Relaxed structures from a DFT study of Ir on Pt's site beside a vacancy of S in free-standing monolayer 1T-PtS2

They can include metastable forms and reference structures, such as a clean host or a free molecule. Learned potentials proposed many of the starting structures, and made any amorphous part.

A slab (IrPt24S49, charge -1), relaxed in HSE06:
74
Lattice="17.6268 0 0 -8.8134 15.2653 0 0 0 18" pbc="T T F"
S 1.749 1.013 7.722
S 15.878 1.013 7.721
S 0 4.056 7.717
S -1.775 7.119 7.748
S 1.775 7.119 7.748
S 5.295 1.034 7.765
S 8.813 1.039 7.788
S 12.332 1.035 7.765
S 3.539 4.074 7.764
S 7.058 4.077 7.824
S 10.569 4.077 7.824
S 14.089 4.074 7.764
S 5.3 7.121 7.811
S 8.813 7.125 7.845
S 12.327 7.121 7.811
S -3.541 10.172 7.775
S 0 10.177 7.753
S 3.541 10.172 7.775
S 7.06 10.174 7.82
S 10.567 10.174 7.82
S -5.302 13.229 7.771
S -1.767 13.239 7.764
S 1.767 13.239 7.764
S 5.302 13.229 7.771
S 8.814 13.296 7.843
Ir 0 0.059 8.902
Pt -1.688 3.021 8.914
Pt 1.688 3.021 8.914
Pt 0 6.092 8.949
Pt 3.509 0.013 8.965
Pt 7.046 0.005 8.997
Pt 10.581 0.005 8.997
Pt 14.118 0.013 8.965
Pt 5.256 3.05 9.015
Pt 12.371 3.05 9.015
Pt 8.813 3.052 9.045
Pt -3.507 6.084 9.002
Pt 3.507 6.084 9.002
Pt -5.286 9.161 9.029
Pt -1.763 9.154 8.98
Pt 1.763 9.154 8.98
Pt 5.286 9.161 9.029
Pt -7.061 12.243 9.022
Pt -3.532 12.218 8.99
Pt 0 12.214 8.981
Pt 3.532 12.218 8.99
Pt 7.061 12.243 9.022
Pt 7.044 6.104 9.057
Pt 10.583 6.104 9.057
Pt 8.813 9.17 9.06
S 3.447 2.029 10.191
S 7.029 2.026 10.242
S 10.598 2.026 10.242
S 14.18 2.029 10.191
S -1.717 5.048 10.187
S 1.718 5.048 10.187
S -3.504 8.13 10.224
S 0 8.13 10.192
S 3.504 8.13 10.224
S -5.279 11.208 10.234
S -1.759 11.192 10.205
S 1.759 11.192 10.205
S 5.279 11.208 10.234
S 0 14.242 10.216
S -7.073 14.319 10.192
S -3.53 14.251 10.212
S 3.53 14.251 10.212
S 7.073 14.319 10.192
S 5.257 5.078 10.252
S 8.813 5.084 10.283
S 12.37 5.078 10.253
S 7.039 8.149 10.276
S 10.588 8.149 10.276
S 8.813 11.227 10.262

A slab (IrPt24S49, charge -2, net moment 1 μB), relaxed in HSE06:
74
Lattice="17.6268 0 0 -8.8134 15.2653 0 0 0 18" pbc="T T F"
S 3.69 4.157 7.684
S 13.937 4.157 7.684
S 1.748 1.001 7.779
S 5.3 1.031 7.787
S 8.814 1.044 7.808
S 12.327 1.031 7.787
S 15.879 1.001 7.779
S 0 4.015 7.777
S 7.08 4.092 7.835
S 10.547 4.092 7.835
S -1.779 7.112 7.771
S 1.779 7.112 7.771
S 5.318 7.145 7.833
S 12.309 7.145 7.833
S -3.547 10.169 7.806
S 0 10.168 7.769
S 3.547 10.169 7.806
S -5.304 13.221 7.813
S -1.768 13.231 7.781
S 1.768 13.231 7.781
S 5.305 13.221 7.813
S 8.814 7.145 7.871
S 7.063 10.179 7.864
S 10.564 10.179 7.864
S 8.813 13.283 7.896
Ir 0 0.031 8.953
Pt 3.52 0.013 9.002
Pt 7.05 0.002 9.016
Pt 10.577 0.002 9.016
Pt 14.107 0.013 9.002
Pt -1.709 3.001 8.965
Pt 1.709 3.001 8.965
Pt 5.284 3.058 9.018
Pt 12.343 3.058 9.018
Pt 0 6.072 8.97
Pt 3.526 6.09 9.009
Pt 14.101 6.09 9.009
Pt -1.761 9.146 9.002
Pt 1.762 9.146 9.002
Pt -3.527 12.214 9.022
Pt 0 12.207 8.999
Pt 3.527 12.214 9.022
Pt 8.813 3.055 9.069
Pt 7.051 6.112 9.077
Pt 10.576 6.112 9.077
Pt -5.286 9.165 9.07
Pt 5.286 9.165 9.07
Pt 8.814 9.176 9.103
Pt -7.057 12.241 9.074
Pt 7.057 12.241 9.074
S 3.485 2.047 10.195
S 14.142 2.047 10.195
S -1.747 5.036 10.178
S 1.747 5.036 10.178
S 0 8.125 10.211
S -1.752 11.187 10.229
S 1.752 11.187 10.229
S -3.511 14.245 10.244
S 0 14.233 10.236
S 3.511 14.245 10.245
S -7.057 14.317 10.241
S 7.057 14.317 10.241
S 7.035 2.011 10.274
S 10.592 2.011 10.274
S 5.269 5.079 10.259
S 8.813 5.083 10.306
S 12.358 5.079 10.259
S -3.497 8.134 10.26
S 3.497 8.134 10.26
S 7.038 8.149 10.315
S 10.589 8.149 10.315
S -5.265 11.213 10.284
S 5.266 11.213 10.284
S 8.814 11.228 10.316

A slab (IrPt24S49, charge +2, net moment 1 μB), relaxed in rev-vdW-DF2:
74
Lattice="17.756 0 0 -8.878 15.3771 0 0 0 18" pbc="T T F"
S 15.946 1.034 7.713
S -0.003 4.108 7.732
S 8.876 7.173 7.743
S 12.439 7.172 7.745
S 10.665 10.247 7.733
S 7.093 10.265 7.75
S -5.316 13.331 7.746
S 8.884 13.35 7.741
S 1.754 1.023 7.82
S 5.331 1.02 7.76
S 8.875 1.009 7.795
S 12.42 1.015 7.763
S 3.544 4.1 7.777
S 7.098 4.09 7.759
S 10.65 4.086 7.755
S 14.213 4.09 7.772
S -1.767 7.177 7.753
S 1.771 7.184 7.756
S 5.317 7.186 7.758
S -3.542 10.257 7.767
S 0.002 10.259 7.789
S 3.547 10.268 7.78
S -1.769 13.327 7.793
S 1.776 13.326 7.802
S 5.319 13.338 7.758
Ir 17.71 0.012 8.793
Pt -1.759 3.066 8.927
Pt 1.755 3.085 8.933
Pt 7.093 0 9.032
Pt 10.658 0.002 9.034
Pt 14.196 0.003 9.002
Pt 5.312 3.082 8.998
Pt 8.875 3.071 9.015
Pt 12.438 3.082 8.994
Pt 3.552 6.14 8.994
Pt 10.656 6.148 8.986
Pt 14.206 6.133 8.987
Pt 0 6.154 8.996
Pt 7.099 6.152 8.99
Pt -5.324 9.223 8.994
Pt -1.776 9.222 9.015
Pt 1.777 9.227 9.022
Pt 5.331 9.236 9.008
Pt 8.879 9.23 8.977
Pt -3.555 12.3 9.018
Pt -0.001 12.301 9.044
Pt 3.559 12.308 9.039
Pt 7.116 12.315 8.986
Pt 10.643 12.303 8.965
Pt -5.327 15.37 8.99
S 3.495 2.056 10.233
S 14.258 2.059 10.225
S -1.75 5.081 10.23
S 1.752 5.092 10.238
S 8.876 5.136 10.235
S 12.427 5.128 10.249
S -3.556 8.172 10.234
S 3.56 8.179 10.243
S 7.115 8.201 10.236
S 10.647 8.198 10.225
S -5.352 11.274 10.232
S 8.884 11.279 10.227
S -7.185 14.389 10.179
S 7.16 14.412 10.206
S 7.077 2.069 10.252
S 10.673 2.072 10.252
S 5.329 5.13 10.256
S 0 8.189 10.26
S -1.789 11.267 10.273
S 1.784 11.27 10.277
S 5.355 11.284 10.254
S -3.572 14.35 10.266
S -0.004 14.36 10.287
S 3.561 14.359 10.284

A slab (IrPt24S49, charge +1), relaxed in rev-vdW-DF2:
74
Lattice="17.756 0 0 -8.878 15.3771 0 0 0 18" pbc="T T F"
S 1.793 1.034 7.74
S 15.962 1.033 7.74
S 0 4.112 7.715
S 5.337 1.023 7.765
S 8.878 1.019 7.801
S 12.419 1.023 7.766
S 3.555 4.107 7.769
S 7.109 4.097 7.781
S 10.648 4.096 7.781
S 14.201 4.107 7.77
S -1.776 7.183 7.754
S 1.776 7.183 7.754
S 5.327 7.177 7.773
S 8.878 7.172 7.778
S 12.429 7.177 7.773
S 7.097 10.247 7.771
S 10.659 10.247 7.771
S -3.551 10.257 7.78
S 0 10.26 7.783
S 3.551 10.257 7.781
S -5.319 13.328 7.755
S -1.773 13.33 7.792
S 1.773 13.33 7.793
S 5.319 13.328 7.756
S 8.877 13.357 7.769
Ir 0 0.056 8.758
Pt -1.747 3.069 8.899
Pt 1.747 3.069 8.898
Pt 3.554 -0.001 8.989
Pt 7.097 0.002 9.034
Pt 10.659 0.002 9.034
Pt 14.201 -0.001 8.991
Pt 5.311 3.081 9.006
Pt 8.878 3.073 9.036
Pt 12.445 3.081 9.006
Pt -3.546 6.14 9.002
Pt 3.546 6.14 9.002
Pt 0 6.153 8.983
Pt 7.1 6.15 9.021
Pt 10.656 6.15 9.022
Pt -5.325 9.227 9.023
Pt -1.776 9.225 9.017
Pt 1.776 9.225 9.017
Pt 5.325 9.227 9.023
Pt 8.878 9.229 9.016
Pt -3.557 12.304 9.024
Pt 0 12.303 9.037
Pt 3.556 12.304 9.025
Pt 7.113 12.311 8.991
Pt 10.643 12.311 8.99
S 3.486 2.06 10.218
S 14.27 2.059 10.218
S -1.746 5.081 10.222
S 1.747 5.081 10.222
S 8.878 11.288 10.245
S -7.184 14.414 10.173
S 7.184 14.414 10.173
S 7.077 2.064 10.264
S 10.679 2.064 10.264
S 5.318 5.126 10.265
S 8.878 5.131 10.271
S 12.438 5.126 10.266
S -3.547 8.18 10.252
S 0 8.186 10.253
S 3.547 8.18 10.252
S 7.104 8.201 10.263
S 10.652 8.201 10.263
S -5.344 11.286 10.253
S -1.783 11.271 10.273
S 1.782 11.271 10.273
S 5.344 11.285 10.254
S -3.568 14.354 10.269
S 0 14.356 10.285
S 3.568 14.354 10.27

A slab (IrPt24S49, net moment 1 μB), relaxed in rev-vdW-DF2:
74
Lattice="17.756 0 0 -8.878 15.3771 0 0 0 18" pbc="T T F"
S 1.773 1.021 7.729
S 15.983 1.022 7.73
S 0 4.09 7.719
S -1.779 7.171 7.74
S 1.779 7.171 7.741
S 5.332 1.03 7.757
S 8.878 1.033 7.779
S 12.424 1.03 7.757
S 3.553 4.098 7.764
S 7.108 4.102 7.788
S 10.648 4.102 7.788
S 14.203 4.097 7.764
S 5.331 7.175 7.778
S 8.878 7.178 7.796
S 12.425 7.175 7.777
S -3.558 10.252 7.764
S 0 10.254 7.756
S 3.559 10.252 7.764
S 7.105 10.256 7.785
S 10.651 10.255 7.784
S -5.331 13.332 7.758
S -1.776 13.332 7.767
S 1.776 13.332 7.767
S 5.332 13.333 7.759
S 8.878 13.397 7.81
Ir 0.001 0.067 8.877
Pt 1.729 3.049 8.923
Pt -1.731 3.052 8.922
Pt 3.545 0.007 8.987
Pt 7.099 0.003 9.014
Pt 10.657 0.003 9.014
Pt 14.211 0.008 8.987
Pt 5.304 3.076 9.009
Pt 8.878 3.074 9.035
Pt 12.451 3.076 9.008
Pt -3.54 6.131 8.999
Pt 0 6.142 8.971
Pt 3.539 6.13 8.999
Pt 7.098 6.151 9.034
Pt 10.657 6.151 9.033
Pt -5.325 9.228 9.021
Pt -1.776 9.221 8.995
Pt 1.776 9.221 8.995
Pt 5.325 9.228 9.022
Pt 8.878 9.238 9.035
Pt -7.115 12.327 9.01
Pt -3.556 12.305 9.006
Pt 0 12.301 9.007
Pt 3.557 12.305 9.006
Pt 7.115 12.328 9.011
S 3.485 2.052 10.222
S 14.271 2.053 10.223
S -1.74 5.085 10.224
S 1.74 5.085 10.224
S -3.54 8.181 10.241
S 0 8.188 10.231
S 3.54 8.181 10.242
S -1.777 11.269 10.246
S 1.778 11.27 10.245
S -7.148 14.42 10.211
S 7.149 14.421 10.212
S 7.081 2.053 10.259
S 10.675 2.053 10.259
S 5.31 5.121 10.267
S 8.878 5.129 10.281
S 12.445 5.122 10.266
S 7.098 8.206 10.274
S 10.658 8.205 10.274
S -5.331 11.286 10.251
S 5.332 11.287 10.251
S 8.878 11.3 10.267
S 0 14.35 10.258
S -3.556 14.352 10.253
S 3.556 14.352 10.253

A slab (IrPt24S49, charge -1), relaxed in rev-vdW-DF2:
74
Lattice="17.756 0 0 -8.878 15.3771 0 0 0 18" pbc="T T F"
S 1.757 1.02 7.701
S 5.333 1.039 7.744
S 12.423 1.039 7.742
S 15.999 1.02 7.7
S 0.001 4.079 7.703
S 3.567 4.107 7.742
S 14.19 4.106 7.74
S -1.784 7.169 7.731
S 1.785 7.169 7.732
S 0 10.25 7.738
S -1.779 13.334 7.747
S 1.779 13.334 7.747
S 8.878 1.046 7.767
S 7.112 4.109 7.8
S 10.643 4.109 7.799
S 5.338 7.177 7.792
S 8.878 7.181 7.824
S 12.418 7.177 7.791
S -3.566 10.247 7.759
S 3.566 10.247 7.76
S 7.11 10.252 7.803
S 10.646 10.252 7.802
S -5.339 13.327 7.751
S 5.339 13.327 7.751
S 8.878 13.401 7.821
Ir 0 0.076 8.891
Pt -1.701 3.035 8.915
Pt 1.7 3.034 8.916
Pt 3.536 0.014 8.963
Pt 7.098 0.005 8.997
Pt 10.658 0.005 8.997
Pt 14.22 0.014 8.962
Pt 5.295 3.073 9.01
Pt 8.878 3.076 9.043
Pt 12.461 3.073 9.008
Pt -3.532 6.125 9
Pt 0 6.134 8.953
Pt 3.532 6.125 9.002
Pt -5.324 9.229 9.032
Pt -1.775 9.22 8.984
Pt 1.775 9.22 8.985
Pt 5.324 9.229 9.033
Pt -7.115 12.338 9.022
Pt -3.558 12.308 8.993
Pt 0 12.303 8.986
Pt 3.558 12.308 8.993
Pt 7.115 12.338 9.022
Pt 7.096 6.15 9.056
Pt 10.66 6.15 9.055
Pt 8.878 9.241 9.061
S 3.472 2.046 10.209
S 14.284 2.047 10.207
S -1.732 5.078 10.209
S 1.732 5.078 10.211
S -3.53 8.185 10.245
S 0 8.187 10.217
S 3.53 8.185 10.247
S -1.773 11.273 10.229
S 1.773 11.274 10.23
S 0 14.348 10.238
S -7.134 14.437 10.208
S -3.554 14.355 10.235
S 3.554 14.356 10.234
S 7.134 14.438 10.208
S 7.08 2.042 10.26
S 10.676 2.043 10.259
S 5.298 5.114 10.27
S 8.878 5.123 10.3
S 12.459 5.114 10.269
S 7.092 8.209 10.297
S 10.664 8.209 10.296
S -5.32 11.293 10.256
S 5.32 11.294 10.257
S 8.878 11.314 10.283

A slab (IrPt24S49, charge -2, net moment 1 μB), relaxed in rev-vdW-DF2:
74
Lattice="17.756 0 0 -8.878 15.3771 0 0 0 18" pbc="T T F"
S 1.757 1.014 7.747
S 15.998 1.014 7.748
S 0 4.045 7.747
S 3.698 4.176 7.67
S 14.058 4.175 7.671
S 5.338 1.035 7.765
S 8.878 1.05 7.79
S 12.418 1.035 7.766
S 7.124 4.122 7.806
S 10.632 4.122 7.807
S -1.788 7.163 7.751
S 1.788 7.163 7.752
S 5.352 7.196 7.809
S 8.878 7.197 7.845
S 12.404 7.195 7.809
S -3.57 10.244 7.788
S 0 10.244 7.757
S 3.57 10.244 7.789
S 7.111 10.255 7.841
S 10.644 10.255 7.84
S -5.34 13.321 7.788
S -1.779 13.328 7.767
S 1.78 13.328 7.768
S 5.34 13.321 7.79
S 8.878 13.39 7.867
Ir 0 0.052 8.931
Pt 3.544 0.014 8.995
Pt 7.101 0.002 9.018
Pt 10.655 0.002 9.019
Pt 14.212 0.014 8.997
Pt -1.715 3.018 8.958
Pt 1.714 3.017 8.958
Pt 5.317 3.078 9.015
Pt 12.439 3.078 9.016
Pt 0 6.116 8.97
Pt 3.546 6.129 9.008
Pt 14.21 6.129 9.009
Pt -1.774 9.212 9.005
Pt 1.774 9.212 9.006
Pt -3.554 12.304 9.023
Pt 0 12.297 9.007
Pt 3.554 12.304 9.025
Pt 8.878 3.077 9.063
Pt 7.101 6.156 9.071
Pt 10.655 6.156 9.071
Pt -5.325 9.232 9.067
Pt 5.325 9.232 9.068
Pt 8.878 9.245 9.098
Pt -7.111 12.336 9.068
Pt 7.111 12.336 9.069
S 3.499 2.063 10.211
S 14.257 2.064 10.213
S -1.755 5.063 10.199
S 1.755 5.063 10.199
S 0 8.179 10.235
S -7.123 14.438 10.249
S 7.077 2.031 10.29
S 10.678 2.032 10.291
S 5.307 5.115 10.275
S 8.878 5.12 10.316
S 12.449 5.115 10.276
S -3.524 8.185 10.276
S 3.524 8.184 10.277
S 7.091 8.208 10.329
S 10.665 8.208 10.328
S -5.308 11.298 10.302
S -1.768 11.267 10.254
S 1.768 11.267 10.255
S 5.309 11.298 10.304
S 8.878 11.314 10.33
S 0 14.341 10.26
S -3.54 14.352 10.265
S 3.541 14.352 10.267
S 7.123 14.438 10.25
